Relaxed structures from a DFT study of the etch step (*GeH)(*Si)2SiF + HF(g) → (*Si)2SiF2 + *GeH2 (HF breaking the Si-Ge dimer bond) on Si0.5Ge0.5(100)-(2×1), with one H on each dimer atom

They can include metastable forms, forms that only their symmetry keeps from distorting, and reference structures, such as a clean host or a free molecule. Many lattices were held, and may come from another functional. Learned potentials proposed many of the starting structures, and made any amorphous part.

A slab (2 F, 28 Ge, 24 H and 28 Si atoms), relaxed in r2SCAN+rVV10 with the first 32 atoms held:
82
Lattice="11.0667 0 0 0 11.0667 0 0 0 25" pbc="T T F"
H 3.598 0.842 6.015
H 9.121 0.841 6.005
H 4.704 1.916 6.021
H 10.257 1.954 6.036
H 0.807 3.582 6.037
H 6.372 3.599 6.016
H 1.93 4.685 6.029
H 7.483 4.721 6.046
H 9.133 6.326 6.044
H 3.584 6.371 6
H 4.724 7.489 6.036
H 10.237 7.505 6.044
H 0.831 9.102 6.049
H 6.342 9.119 6.042
H 1.928 10.234 6.016
H 7.467 10.225 6.018
Ge 2.767 0 6.959
Ge 8.3 0 6.959
Si 0 2.767 6.959
Ge 5.533 2.767 6.959
Ge 2.767 5.533 6.959
Si 8.3 5.533 6.959
Si 0 8.3 6.959
Si 5.533 8.3 6.959
Si 1.383 1.383 8.343
Ge 6.917 1.383 8.343
Si 4.15 4.15 8.343
Ge 9.683 4.15 8.343
Si 1.383 6.917 8.343
Si 6.917 6.917 8.343
Ge 4.15 9.683 8.343
Ge 9.683 9.683 8.343
Si 2.723 2.806 9.673
Si 0.055 5.512 9.704
Ge 5.532 5.536 9.729
Ge 2.755 8.279 9.747
Si 8.256 8.301 9.688
Si 5.546 11.048 9.719
Ge -0.001 0.046 9.766
Ge 8.333 2.742 9.794
Ge 4.113 1.385 10.996
Ge 9.665 6.899 10.99
Si 1.366 4.123 11.134
Si 6.935 4.167 11.069
Si 1.402 9.706 11.066
Si 9.719 1.4 11.239
Ge 4.161 6.92 11.235
Ge 6.904 9.665 11.171
Ge 5.536 2.776 12.373
Si 8.28 5.544 12.368
Ge 11.058 8.325 12.368
Si 2.77 11.052 12.379
Si 0.041 2.766 12.588
Ge 2.734 5.475 12.62
Ge 8.336 11.06 12.638
Si 5.544 8.305 12.655
Si 1.464 1.299 13.841
Ge 6.825 1.434 13.941
Ge 9.632 4.235 13.865
Si 6.991 6.834 13.857
Ge 1.284 6.965 13.927
Si 9.765 9.602 13.917
Si 4.099 9.779 13.858
Ge 4.222 4.064 13.964
Si 5.005 0.454 15.144
Si 6.063 5.076 15.123
Ge 8.798 7.776 15.143
Ge 2.262 8.866 15.098
Si 0.502 10.586 15.052
Ge 3.264 2.172 15.187
Ge 7.775 3.319 15.172
Si 10.525 6.045 15.154
H 5.402 0.036 16.515
H 5.723 5.49 16.516
H 10.874 5.647 16.548
H 2.829 2.544 16.615
H 8.185 2.977 16.622
H 8.37 8.158 16.576
H 2.626 8.522 16.571
F 0.112 10.995 16.564
H 2.663 10.072 17.542
F 2.905 10.952 17.722

A slab (2 F, 28 Ge, 24 H and 28 Si atoms), relaxed in r2SCAN+rVV10 with the first 32 atoms held:
82
Lattice="11.0667 0 0 0 11.0667 0 0 0 25" pbc="T T F"
H 3.598 0.842 6.015
H 9.121 0.841 6.005
H 4.704 1.916 6.021
H 10.257 1.954 6.036
H 0.807 3.582 6.037
H 6.372 3.599 6.016
H 1.93 4.685 6.029
H 7.483 4.721 6.046
H 9.133 6.326 6.044
H 3.584 6.371 6
H 4.724 7.489 6.036
H 10.237 7.505 6.044
H 0.831 9.102 6.049
H 6.342 9.119 6.042
H 1.928 10.234 6.016
H 7.467 10.225 6.018
Ge 2.767 0 6.959
Ge 8.3 0 6.959
Si 0 2.767 6.959
Ge 5.533 2.767 6.959
Ge 2.767 5.533 6.959
Si 8.3 5.533 6.959
Si 0 8.3 6.959
Si 5.533 8.3 6.959
Si 1.383 1.383 8.343
Ge 6.917 1.383 8.343
Si 4.15 4.15 8.343
Ge 9.683 4.15 8.343
Si 1.383 6.917 8.343
Si 6.917 6.917 8.343
Ge 4.15 9.683 8.343
Ge 9.683 9.683 8.343
Si 2.723 2.806 9.673
Si 0.053 5.514 9.705
Ge 5.533 5.535 9.729
Ge 2.755 8.279 9.747
Si 8.256 8.302 9.688
Si 5.547 11.047 9.718
Ge 11.065 0.046 9.766
Ge 8.333 2.742 9.793
Ge 4.115 1.385 10.994
Ge 9.665 6.903 10.993
Si 1.366 4.124 11.132
Si 6.936 4.165 11.071
Si 1.4 9.706 11.066
Si 9.716 1.399 11.239
Ge 4.161 6.92 11.233
Ge 6.904 9.665 11.173
Ge 5.537 2.773 12.375
Si 8.279 5.545 12.368
Ge 11.06 8.326 12.375
Si 2.772 11.05 12.374
Si 0.036 2.767 12.584
Ge 2.728 5.481 12.618
Ge 8.332 11.062 12.643
Si 5.542 8.307 12.655
Si 1.463 1.301 13.83
Ge 9.632 4.238 13.865
Si 6.988 6.835 13.856
Ge 1.292 6.975 13.934
Si 9.76 9.602 13.925
Si 4.092 9.775 13.857
Ge 6.819 1.431 13.952
Ge 4.222 4.071 13.957
Si 0.528 10.565 15.025
Si 4.991 0.449 15.149
Si 6.061 5.077 15.125
Ge 8.798 7.77 15.146
Ge 2.284 8.854 15.128
Ge 3.262 2.179 15.176
Ge 7.774 3.321 15.174
Si 10.532 6.045 15.153
H 5.356 0.033 16.531
H 5.717 5.492 16.515
H 10.874 5.647 16.548
H 2.82 2.563 16.601
H 8.187 2.982 16.624
H 8.368 8.152 16.579
H 2.645 8.525 16.582
F 0.171 11.011 16.57
H 1.599 0.064 17.559
F 2.504 0.056 17.788

A slab (2 F, 28 Ge, 24 H and 28 Si atoms), relaxed in r2SCAN+rVV10 with the first 32 atoms held:
82
Lattice="11.0667 0 0 0 11.0667 0 0 0 25" pbc="T T F"
H 3.598 0.842 6.015
H 9.121 0.841 6.005
H 4.704 1.916 6.021
H 10.257 1.954 6.036
H 0.807 3.582 6.037
H 6.372 3.599 6.016
H 1.93 4.685 6.029
H 7.483 4.721 6.046
H 9.133 6.326 6.044
H 3.584 6.371 6
H 4.724 7.489 6.036
H 10.237 7.505 6.044
H 0.831 9.102 6.049
H 6.342 9.119 6.042
H 1.928 10.234 6.016
H 7.467 10.225 6.018
Ge 2.767 0 6.959
Ge 8.3 0 6.959
Si 0 2.767 6.959
Ge 5.533 2.767 6.959
Ge 2.767 5.533 6.959
Si 8.3 5.533 6.959
Si 0 8.3 6.959
Si 5.533 8.3 6.959
Si 1.383 1.383 8.343
Ge 6.917 1.383 8.343
Si 4.15 4.15 8.343
Ge 9.683 4.15 8.343
Si 1.383 6.917 8.343
Si 6.917 6.917 8.343
Ge 4.15 9.683 8.343
Ge 9.683 9.683 8.343
Si 2.721 2.809 9.673
Si 0.053 5.515 9.705
Ge 5.532 5.534 9.73
Ge 2.753 8.278 9.747
Si 8.258 8.301 9.688
Si 5.546 11.049 9.719
Ge 11.064 0.046 9.766
Ge 8.333 2.741 9.793
Ge 4.112 1.389 10.992
Ge 9.666 6.901 10.995
Si 1.366 4.127 11.135
Si 6.936 4.166 11.07
Si 1.396 9.702 11.066
Si 9.718 1.4 11.239
Ge 4.158 6.918 11.233
Ge 6.906 9.665 11.17
Ge 5.536 2.774 12.376
Si 8.28 5.543 12.369
Ge 11.061 8.32 12.382
Si 2.77 11.05 12.368
Si 0.034 2.772 12.585
Ge 2.724 5.484 12.629
Si 5.545 8.301 12.647
Ge 8.339 11.057 12.641
Si 1.464 1.304 13.826
Si 4.092 9.767 13.839
Ge 6.829 1.433 13.945
Ge 9.634 4.242 13.871
Si 6.993 6.838 13.854
Si 9.764 9.599 13.93
Ge 4.226 4.074 13.963
Ge 1.284 6.971 13.956
Si 0.535 10.571 15.024
Si 4.998 0.44 15.123
Si 6.067 5.08 15.126
Ge 2.289 8.86 15.127
Ge 3.268 2.169 15.167
Ge 7.776 3.32 15.176
Si 10.52 6.049 15.179
Ge 8.791 7.776 15.159
H 5.349 0.022 16.511
H 5.724 5.494 16.518
H 2.829 2.509 16.608
H 8.185 2.975 16.626
H 10.86 5.634 16.567
H 8.326 8.159 16.575
H 2.675 8.568 16.584
F 0.169 10.992 16.573
H 11.007 9.527 17.504
F 10.95 8.606 17.649
